Relaxed point defects in TiSiOs2 (Fm-3m)

Each is one defect in a periodic cell, named by the atoms that it adds and removes. Nearby atoms may have rearranged, and its site needn't be the most stable one. Unless it was free, the lattice is the bulk crystal's, which may come from another functional.

One interstitial H atom (HOs16Si8Ti8), relaxed in r2SCAN with the lattice free:
33
Lattice="-6.013 -6.0098 0.0192 -6.013 6.0098 0.0192 -5.9939 0 -6.0027" pbc="T T T"
Si -12.004 -2.995 -5.964
Ti -9.001 -2.979 -5.978
Ti -12 0.018 -5.969
Si -8.998 0.018 -5.987
Ti -6.007 0.018 -5.991
Si -12.004 3.031 -5.964
Ti -9.001 3.015 -5.978
Si -15.141 0.018 -5.78
Os -10.526 -4.476 -4.45
Os -13.527 -1.478 -4.466
Os -10.517 -1.483 -4.477
Os -7.502 -1.489 -4.479
Os -13.527 1.514 -4.466
Os -10.517 1.519 -4.477
Os -7.502 1.524 -4.479
Os -10.526 4.512 -4.45
Ti -12.015 -2.965 -2.957
Si -9.016 -2.992 -2.972
Ti -6.002 -3.009 -2.976
Si -12.021 0.018 -2.954
Ti -9.037 0.018 -3.034
Si -5.973 0.018 -3
Ti -2.996 0.018 -2.962
Si -9.016 3.028 -2.972
Os -7.509 -4.491 -1.466
Os -10.507 -1.48 -1.454
Os -7.492 -1.538 -1.486
Os -4.505 -1.487 -1.475
Os -10.507 1.516 -1.454
Os -4.505 1.523 -1.475
Os -7.492 1.574 -1.486
Os -7.509 4.527 -1.466
H -8.183 0.018 -1.347
